Relaxed surfaces of Zn3Pr4Ca2 (I4/mmm)

Miller indices refer to the conventional cell with roughly a = 3.7 Å, c = 39.1 Å. A slab's termination, or an adsorbate's site, needn't be the most stable one. Unless it was free, the lattice is the bulk crystal's, which may come from another functional.

A (001) slab (4 Ca, 8 Pr and 6 Zn atoms), relaxed in r2SCAN:
18
Lattice="3.7443 0 0 0 3.7443 0 0 0 51.812" pbc="T T F"
Ca 1.872 1.872 7.928
Pr 0 0 10.713
Zn 1.872 1.872 12.436
Pr 0 0 14.291
Zn 1.872 1.872 16.101
Pr 0 0 17.905
Zn 1.872 1.872 19.764
Pr 0 0 21.483
Ca 1.872 1.872 24.398
Ca 0 0 27.414
Pr 1.872 1.872 30.329
Zn 0 0 32.048
Pr 1.872 1.872 33.907
Zn 0 0 35.711
Pr 1.872 1.872 37.521
Zn 0 0 39.376
Pr 1.872 1.872 41.099
Ca 0 0 43.884
